Relaxed point defects in YNbSe2O8 (Cmce)

Each is one defect in a periodic cell, named by the atoms that it adds and removes. Nearby atoms may have rearranged, and its site needn't be the most stable one. Unless it was free, the lattice is the bulk crystal's, which may come from another functional.

Hf in place of one Nb atom (HfNb15O128Se32Y16, charge -1), loosely relaxed in r2SCAN:
192
Lattice="7.5825 -7.9638 0 -7.5825 -7.9638 0 0 0 -21.5733" pbc="T T T"
Y -1.914 -11.937 -21.548
Y 1.936 -11.939 -21.542
Y -5.713 -7.955 -21.54
Y -1.856 -7.953 -21.54
Y 1.869 -7.953 -21.538
Y 5.723 -7.959 -21.543
Y -1.919 -3.978 -21.542
Y 1.939 -3.975 -21.54
O -0.007 -15.3 -20.351
O -1.326 -9.919 -20.373
O 1.33 -9.92 -20.412
O -5.128 -5.942 -20.361
O -2.472 -5.943 -20.417
O 2.46 -5.94 -20.363
O 5.115 -5.938 -20.41
O -1.335 -1.969 -20.363
O 1.328 -1.96 -20.406
O -3.778 -11.305 -20.346
O 3.792 -11.32 -20.336
O 0.001 -7.326 -20.336
O 0.01 -12.048 -20.147
O -3.79 -8.071 -20.144
O 3.795 -8.069 -20.143
O 0.01 -4.09 -20.144
Se 0.017 -10.459 -19.445
Se -3.78 -6.484 -19.439
Se 3.805 -6.481 -19.438
Se 0.015 -2.503 -19.439
Se -0.006 -14.769 -18.715
Se -3.757 -10.766 -18.717
Se 3.839 -10.789 -18.703
Se 0.024 -6.795 -18.699
O -2.46 -11.776 -18.199
O 2.449 -11.658 -18.168
O -6.325 -7.81 -18.172
O 1.291 -7.837 -18.188
O -1.358 -7.688 -18.187
O 6.197 -7.723 -18.218
O -2.503 -3.901 -18.196
O 2.483 -3.734 -18.191
O -0.003 -11.693 -16.687
O -3.797 -7.77 -16.7
O -0.036 -3.789 -16.72
O 3.729 -7.672 -16.623
O 5.476 -9.838 -16.392
O 1.731 -5.809 -16.304
O -1.799 -13.807 -16.22
O 1.755 -13.777 -16.234
Nb -1.807 -11.98 -16.218
Nb 1.967 -11.95 -16.153
O -2.01 -9.837 -16.247
Nb -1.963 -8.002 -16.198
Nb 5.657 -8.016 -16.213
Nb 1.851 -7.937 -16.157
Nb -1.81 -4.003 -16.205
Nb 1.987 -3.949 -16.153
O 1.922 -9.785 -16.127
Hf -5.732 -7.967 -16.138
O -1.887 -5.83 -16.102
O -5.706 -9.92 -16.047
O -0.051 -7.856 -15.653
O -3.775 -11.93 -15.64
O 3.767 -11.862 -15.623
O 7.456 -7.941 -15.607
O -1.342 -11.686 -14.188
O 1.319 -11.74 -14.168
O -2.494 -7.818 -14.169
O 5.06 -7.801 -14.195
O 1.277 -3.939 -14.16
O -1.353 -3.586 -14.205
O -5.146 -7.638 -14.136
O 2.385 -7.642 -14.142
Se 0.008 -10.758 -13.65
Se 0.087 -2.805 -13.66
Se -3.758 -6.776 -13.634
Se 3.794 -6.78 -13.65
Se 0.01 -14.444 -12.922
Se -3.763 -10.47 -12.927
Se 3.803 -10.454 -12.916
Se 0.027 -6.485 -12.922
O 0.008 -8.068 -12.205
O -3.783 -4.081 -12.22
O 3.805 -4.087 -12.21
O 0.004 -0.104 -12.221
O -1.338 -13.906 -11.997
O -0.003 -11.314 -12.027
O -5.121 -9.925 -12.022
O -2.459 -9.921 -11.954
O 2.458 -9.92 -11.983
O -3.77 -7.318 -12.001
O 3.793 -7.337 -12.023
O -1.328 -5.932 -12.012
O 0.004 -3.342 -12.028
O 1.315 -13.897 -11.943
O 5.111 -9.914 -11.943
O 1.323 -5.941 -11.931
Y -1.855 -11.94 -10.811
Y 1.872 -11.934 -10.819
Y -5.64 -7.953 -10.834
Y 1.936 -7.955 -10.812
Y 5.663 -7.953 -10.819
Y -1.913 -7.949 -10.815
Y -1.85 -3.969 -10.828
Y 1.874 -3.974 -10.82
O 1.348 -2.003 -9.656
O 0.006 -12.533 -9.553
O -1.332 -9.971 -9.619
O 1.339 -9.974 -9.638
O -3.785 -8.551 -9.557
O 3.798 -8.551 -9.552
O -5.115 -5.986 -9.625
O -2.438 -5.984 -9.641
O 2.46 -5.987 -9.612
O 5.133 -5.989 -9.638
O 0.006 -4.559 -9.553
O -1.326 -2.003 -9.621
O 0.015 -15.801 -9.405
O -3.782 -11.821 -9.396
O 3.805 -11.82 -9.403
O 0.01 -7.843 -9.388
Se 0.011 -9.43 -8.693
Se -3.772 -5.442 -8.704
Se 3.805 -5.442 -8.694
Se 0.022 -1.459 -8.706
Se 0.025 -13.137 -7.956
Se -3.777 -9.152 -7.959
Se 3.81 -9.153 -7.955
Se 0.022 -5.167 -7.958
O -1.332 -12.239 -7.377
O 1.331 -12.168 -7.389
O -5.135 -8.25 -7.389
O 2.449 -8.254 -7.387
O -2.469 -8.186 -7.388
O 5.116 -8.185 -7.383
O -1.332 -4.268 -7.377
O 1.33 -4.199 -7.389
O -0.01 -8.027 -5.929
O -3.789 -4.039 -5.933
O 3.794 -4.041 -5.933
O -0.01 -0.063 -5.925
Nb -1.797 -11.947 -5.362
Nb 1.981 -11.934 -5.421
O -1.803 -10.116 -5.39
Nb -5.621 -7.963 -5.379
Nb -1.842 -7.952 -5.411
Nb 1.961 -7.962 -5.379
Nb 5.741 -7.952 -5.407
O -5.601 -6.133 -5.402
O 1.98 -6.133 -5.406
Nb -1.797 -3.983 -5.363
Nb 1.981 -3.97 -5.422
O -1.804 -2.152 -5.385
O 1.75 -10.116 -5.334
O -2.045 -6.132 -5.327
O 5.536 -6.132 -5.321
O 1.752 -2.152 -5.337
O 0.004 -12.227 -4.896
O -3.798 -8.246 -4.911
O 3.783 -8.245 -4.909
O 0.004 -4.262 -4.895
O 2.474 -12.194 -3.411
O -2.465 -12.125 -3.393
O -1.329 -8.204 -3.405
O 6.253 -8.204 -3.401
O -6.264 -8.146 -3.401
O 1.317 -8.142 -3.402
O -2.464 -4.166 -3.393
O 2.473 -4.231 -3.411
Se 0.018 -9.126 -2.84
Se -3.765 -5.151 -2.839
Se 3.818 -5.149 -2.838
Se 0.018 -1.166 -2.842
Se 0.016 -13.415 -2.088
Se -3.777 -9.428 -2.086
Se 3.801 -9.432 -2.086
Se 0.017 -5.446 -2.085
O 0.013 -11.826 -1.396
O -3.782 -7.84 -1.391
O 3.796 -7.843 -1.391
O 0.012 -3.858 -1.39
O -1.33 -13.952 -1.167
O -5.12 -9.97 -1.162
O 2.455 -9.972 -1.168
O 0.005 -8.547 -1.235
O -1.33 -5.987 -1.166
O -3.786 -4.572 -1.233
O 3.798 -4.571 -1.233
O 0.005 -0.595 -1.234
O 1.346 -13.955 -1.144
O -2.444 -9.969 -1.147
O 5.129 -9.973 -1.14
O 1.346 -5.987 -1.141

Hf in place of one Nb atom (HfNb15O128Se32Y16, charge +1), loosely relaxed in r2SCAN:
192
Lattice="7.5825 -7.9638 0 -7.5825 -7.9638 0 0 0 -21.5733" pbc="T T T"
O 1.307 -9.928 -20.452
O 1.312 -1.955 -20.468
O -0.01 -15.339 -20.367
O 3.779 -11.357 -20.351
O -1.374 -9.947 -20.396
O -2.457 -5.96 -20.416
O 5.118 -5.955 -20.432
O -5.139 -5.94 -20.424
O 2.435 -5.946 -20.418
O -1.362 -1.977 -20.399
O -3.822 -11.397 -20.28
O -0.024 -7.394 -20.342
O -0.007 -12.064 -20.187
O -3.811 -8.082 -20.214
O 3.776 -8.079 -20.186
O 0.01 -4.094 -20.175
Se -0.005 -10.476 -19.494
Se -3.805 -6.502 -19.505
Se 3.78 -6.489 -19.5
Se 0.007 -2.498 -19.497
Se 0.006 -14.71 -18.783
Se 3.842 -10.74 -18.768
Se -3.702 -10.646 -18.757
Se -0.046 -6.79 -18.751
O 2.439 -11.56 -18.165
O -1.345 -7.754 -18.152
O -6.262 -7.668 -18.181
O 1.314 -7.69 -18.171
O 6.252 -7.673 -18.184
O -2.486 -3.815 -18.189
O -2.494 -11.694 -18.113
O 2.409 -3.319 -18.057
O 3.734 -7.883 -16.793
O -0.026 -11.834 -16.716
O -3.747 -8.154 -16.75
O 0.018 -3.922 -16.702
O 5.705 -9.815 -16.297
Nb 5.534 -8.008 -16.286
O 2.108 -5.776 -16.264
O 1.905 -13.687 -16.2
Nb 1.894 -11.814 -16.189
Nb -1.91 -8.025 -16.158
Nb 1.798 -7.916 -16.168
Hf -5.57 -7.681 -16.202
O -2.093 -5.836 -16.158
Nb -1.901 -4.02 -16.202
Nb 1.912 -4.001 -16.19
O -1.899 -13.821 -16.084
Nb -1.883 -11.974 -16.141
O 1.721 -9.742 -16.119
O -1.642 -9.816 -16.019
O 3.774 -11.662 -15.716
O -3.8 -11.574 -15.713
O 0.002 -7.545 -15.724
O 0.002 -15.914 -15.602
O 0.803 -1.258 -15.649
O 5.061 -7.838 -14.261
O -1.293 -3.731 -14.251
O 1.37 -3.581 -14.272
O -1.313 -11.793 -14.156
O 1.327 -11.662 -14.203
O -2.399 -7.765 -14.175
O 2.441 -7.645 -14.226
O -5.002 -7.549 -14.198
Se -0.028 -10.776 -13.597
Se 3.834 -6.803 -13.633
Se -3.653 -6.728 -13.556
Se -0.018 -2.742 -13.615
Se 0.039 -14.463 -12.868
Se -3.766 -10.473 -12.867
Se 3.811 -10.482 -12.865
Se 0.034 -6.507 -12.859
O 0.036 -8.096 -12.17
O -3.771 -4.108 -12.176
O 3.801 -4.105 -12.188
O 0.04 -0.125 -12.182
O 0.035 -3.462 -12.062
O -1.329 -13.942 -11.967
O 0.025 -11.373 -12.005
O 5.167 -9.952 -11.951
O -3.731 -7.379 -11.983
O 3.812 -7.417 -12.048
O 1.354 -13.916 -11.912
O -2.417 -9.953 -11.938
O -5.099 -9.927 -11.936
O 2.484 -9.94 -11.925
O -1.321 -5.976 -11.947
O 1.366 -5.964 -11.926
Y -1.847 -11.972 -10.757
Y -5.623 -7.968 -10.751
Y 5.688 -7.985 -10.759
Y -1.836 -4.001 -10.763
Y 1.889 -3.989 -10.758
Y 1.896 -11.959 -10.736
Y -1.888 -7.993 -10.726
Y 1.95 -7.978 -10.741
O -1.299 -10.009 -9.588
O 1.361 -10.002 -9.584
O -5.089 -6.011 -9.583
O -2.425 -6.016 -9.59
O 2.481 -6.012 -9.594
O 5.137 -6.021 -9.613
O -1.299 -2.034 -9.612
O 1.355 -2.029 -9.602
O 0.017 -12.593 -9.543
O -3.768 -8.611 -9.537
O 3.818 -8.603 -9.548
O 0.022 -4.613 -9.544
O 0.023 -15.828 -9.358
O -3.765 -11.85 -9.358
O 3.829 -11.848 -9.356
O 0.031 -7.877 -9.338
Se 3.816 -5.473 -8.657
Se 0.025 -1.489 -8.659
Se 0.028 -9.467 -8.64
Se -3.753 -5.468 -8.647
Se 0.015 -13.144 -7.923
Se -3.779 -9.161 -7.919
Se 3.806 -9.16 -7.93
Se 0.016 -5.172 -7.927
O -1.323 -12.196 -7.391
O 1.335 -12.174 -7.388
O -5.113 -8.206 -7.39
O -2.452 -8.198 -7.387
O 2.475 -8.203 -7.397
O 5.135 -8.204 -7.393
O -1.319 -4.224 -7.39
O 1.338 -4.208 -7.388
O 0.005 -8.143 -5.897
O -3.785 -4.158 -5.893
O 3.796 -4.162 -5.894
O 0.006 -0.177 -5.897
Nb -1.891 -11.938 -5.396
Nb 1.901 -11.933 -5.392
O -1.89 -10.115 -5.402
O 1.897 -10.109 -5.389
Nb -5.684 -7.952 -5.396
Nb -1.892 -7.955 -5.392
Nb 1.9 -7.952 -5.401
Nb 5.69 -7.955 -5.397
O -5.679 -6.128 -5.394
O -1.891 -6.131 -5.387
O 1.902 -6.129 -5.402
O 5.69 -6.131 -5.388
Nb -1.889 -3.973 -5.395
Nb 1.9 -3.97 -5.392
O -1.886 -2.15 -5.395
O 1.9 -2.147 -5.385
O 0.005 -12.125 -4.89
O -3.787 -8.145 -4.893
O 3.795 -8.145 -4.897
O 0.006 -4.163 -4.888
O -2.458 -12.178 -3.394
O 2.467 -12.173 -3.396
O -6.254 -8.193 -3.398
O -1.332 -8.215 -3.398
O 1.33 -8.185 -3.399
O 6.247 -8.204 -3.402
O -2.454 -4.215 -3.395
O 2.464 -4.221 -3.395
Se 0.01 -9.156 -2.866
Se -3.788 -5.169 -2.862
Se 3.796 -5.172 -2.857
Se -0.001 -1.192 -2.87
Se -0.015 -13.425 -2.141
Se -3.792 -9.458 -2.145
Se 3.788 -9.452 -2.14
Se -0.007 -5.466 -2.136
O -3.793 -7.864 -1.458
O -0.018 -11.84 -1.434
O 3.785 -7.864 -1.437
O -0.009 -3.879 -1.433
O -0.011 -0.637 -1.252
O -1.341 -13.973 -1.197
O 1.322 -13.963 -1.202
O -5.129 -9.99 -1.207
O -2.477 -9.996 -1.174
O 2.451 -9.988 -1.203
O 5.112 -9.994 -1.186
O -0.005 -8.599 -1.248
O -1.336 -6.01 -1.191
O 1.322 -6.005 -1.189
O -3.792 -4.616 -1.242
O 3.787 -4.61 -1.239
Y -5.726 -7.962 -0.065
Y -1.877 -7.977 -0.051
Y -1.934 -11.959 -0.031
Y 1.914 -11.945 -0.05
Y 1.856 -7.966 -0.041
Y 5.707 -7.977 -0.041
Y -1.926 -3.992 -0.032
Y 1.915 -3.979 -0.041

Hf in place of one Nb atom (HfNb15O128Se32Y16, atomic moments summing to 0.8 μB), loosely relaxed in r2SCAN:
192
Lattice="7.5825 -7.9638 0 -7.5825 -7.9638 0 0 0 -21.5733" pbc="T T T"
O -0.023 -15.322 -20.369
O -3.779 -11.341 -20.355
O -1.334 -9.932 -20.419
O 1.337 -9.937 -20.404
O -2.461 -5.954 -20.412
O -5.129 -5.946 -20.409
O 2.453 -5.947 -20.404
O 5.117 -5.945 -20.418
O -1.336 -1.971 -20.401
O 1.336 -1.966 -20.4
O 3.792 -11.35 -20.335
O -0.01 -7.373 -20.34
O -0.002 -12.062 -20.178
O -3.799 -8.079 -20.175
O 3.786 -8.079 -20.166
O 0.002 -4.099 -20.17
Se -0.004 -10.476 -19.477
Se -3.794 -6.493 -19.473
Se 3.79 -6.49 -19.47
Se 0.002 -2.514 -19.47
Se -0.041 -14.726 -18.765
Se -3.76 -10.734 -18.761
Se 3.831 -10.779 -18.727
Se -0.001 -6.816 -18.721
O -2.436 -11.681 -18.185
O -1.339 -7.754 -18.173
O 1.324 -7.777 -18.191
O -6.304 -7.683 -18.189
O 6.213 -7.717 -18.203
O -2.458 -3.823 -18.192
O 2.504 -3.708 -18.175
O 2.487 -11.69 -18.149
O 0.028 -11.771 -16.729
O -3.764 -7.837 -16.735
O 0.036 -3.968 -16.703
O 3.731 -7.657 -16.636
O 5.606 -9.822 -16.311
O -1.86 -13.789 -16.196
Nb -1.764 -11.969 -16.231
O -5.735 -9.824 -16.153
O 1.867 -9.801 -16.165
Nb -1.95 -7.99 -16.176
Nb 1.867 -7.962 -16.174
Nb 5.695 -7.99 -16.198
Hf -5.708 -7.802 -16.173
O -1.99 -5.824 -16.157
O 1.872 -5.797 -16.213
Nb -1.802 -4.016 -16.224
O 1.857 -13.732 -16.148
Nb 2.007 -11.885 -16.13
O -1.9 -9.825 -16.098
Nb 1.992 -3.71 -16.143
O -3.794 -11.891 -15.667
O -0.006 -7.68 -15.72
O -0.089 -15.81 -15.623
O 3.808 -11.767 -15.642
O -1.301 -11.76 -14.199
O 1.337 -11.684 -14.173
O 5.078 -7.793 -14.198
O -5.091 -7.704 -14.161
O -2.447 -7.727 -14.164
O 2.411 -7.733 -14.159
O 1.317 -3.765 -14.164
O -1.326 -3.694 -14.216
Se -0.015 -10.766 -13.624
Se -3.773 -6.775 -13.599
Se 3.776 -6.816 -13.642
Se 0.011 -2.784 -13.61
Se 0.001 -14.463 -12.889
Se -3.789 -10.482 -12.886
Se 3.795 -10.479 -12.883
Se -0.002 -6.499 -12.886
O -0.004 -8.088 -12.191
O -3.79 -4.103 -12.188
O 3.791 -4.105 -12.193
O 0 -0.121 -12.188
O -1.337 -13.922 -11.957
O 1.334 -13.917 -11.951
O -0.007 -11.347 -12.019
O -5.127 -9.94 -11.954
O -2.453 -9.941 -11.955
O 2.455 -9.94 -11.952
O -3.778 -7.36 -11.99
O 3.786 -7.372 -12.022
O -0.016 -3.385 -12.014
O 5.127 -9.94 -11.944
O -1.334 -5.952 -11.945
O 1.33 -5.956 -11.944
Y -1.869 -11.959 -10.777
Y 1.866 -11.956 -10.779
Y -5.656 -7.971 -10.778
Y -1.922 -7.972 -10.77
Y 1.924 -7.974 -10.785
Y 5.654 -7.973 -10.779
Y -1.873 -3.993 -10.766
Y 1.863 -3.996 -10.777
O -1.329 -9.994 -9.607
O 1.333 -9.994 -9.605
O -5.124 -6.01 -9.603
O -2.458 -6.009 -9.592
O 2.461 -6.011 -9.606
O 5.124 -6.01 -9.604
O -1.332 -2.026 -9.602
O 1.332 -2.027 -9.606
O -0.004 -12.571 -9.549
O -3.795 -8.593 -9.544
O 3.785 -8.588 -9.547
O -0.004 -4.609 -9.546
O 0 -15.822 -9.374
O -3.793 -11.842 -9.374
O 3.786 -11.842 -9.368
O 0.003 -7.861 -9.369
Se 0.003 -9.447 -8.667
Se -3.794 -5.463 -8.663
Se 3.791 -5.463 -8.668
Se 0.002 -1.477 -8.668
Se -0.001 -13.157 -7.943
Se -3.794 -9.172 -7.937
Se 3.79 -9.171 -7.941
Se -0.003 -5.191 -7.94
O -1.332 -12.214 -7.382
O 1.329 -12.209 -7.394
O -5.122 -8.224 -7.378
O -2.46 -8.227 -7.392
O 2.458 -8.23 -7.379
O 5.119 -8.221 -7.395
O -1.331 -4.243 -7.381
O 1.33 -4.245 -7.394
O -0.005 -7.984 -5.936
O -3.798 -4.004 -5.936
O 3.786 -4.003 -5.938
O -0.005 -0.019 -5.935
Nb -1.799 -11.941 -5.361
Nb 1.974 -11.923 -5.432
O -1.783 -10.109 -5.376
O 1.711 -10.107 -5.367
Nb -5.589 -7.958 -5.357
Nb 1.994 -7.958 -5.359
Nb -1.815 -7.941 -5.431
Nb 5.767 -7.941 -5.434
O -5.574 -6.125 -5.37
O -2.077 -6.125 -5.372
O 2.009 -6.125 -5.373
O 5.503 -6.125 -5.37
Nb -1.799 -3.976 -5.361
Nb 1.975 -3.958 -5.434
O -1.786 -2.144 -5.381
O 1.714 -2.142 -5.372
O -0.003 -12.246 -4.897
O -3.793 -8.262 -4.894
O 3.789 -8.263 -4.896
O -0.003 -4.278 -4.897
O -2.47 -12.15 -3.4
O 2.469 -12.144 -3.414
O -6.261 -8.171 -3.397
O -1.322 -8.165 -3.415
O 1.322 -8.166 -3.398
O 6.257 -8.171 -3.417
O -2.469 -4.186 -3.399
O 2.468 -4.182 -3.416
Se -0.002 -9.129 -2.86
Se -3.795 -5.147 -2.861
Se 3.787 -5.148 -2.863
Se -0.005 -1.17 -2.861
Se 0.004 -13.421 -2.119
Se -3.796 -9.437 -2.114
Se 3.787 -9.437 -2.112
Se 0.004 -5.453 -2.113
O 0.003 -11.83 -1.427
O -3.796 -7.847 -1.423
O 3.785 -7.848 -1.418
O 0.002 -3.864 -1.416
O -1.333 -13.958 -1.181
O 1.338 -13.957 -1.18
O -5.127 -9.975 -1.167
O -2.458 -9.974 -1.182
O 2.453 -9.976 -1.171
O 5.119 -9.978 -1.171
O -0.006 -8.564 -1.246
O -1.331 -5.993 -1.173
O 1.337 -5.994 -1.174
O -3.796 -4.583 -1.247
O 3.784 -4.583 -1.25
O -0.011 -0.604 -1.248
Y -1.921 -11.947 -0.024
Y 1.923 -11.944 -0.009
Y -5.725 -7.96 -0.008
Y -1.872 -7.963 -0.011
Y 1.86 -7.964 0.001
Y 5.705 -7.963 -0.01
Y -1.925 -3.987 -0.009
Y 1.926 -3.982 -0.004
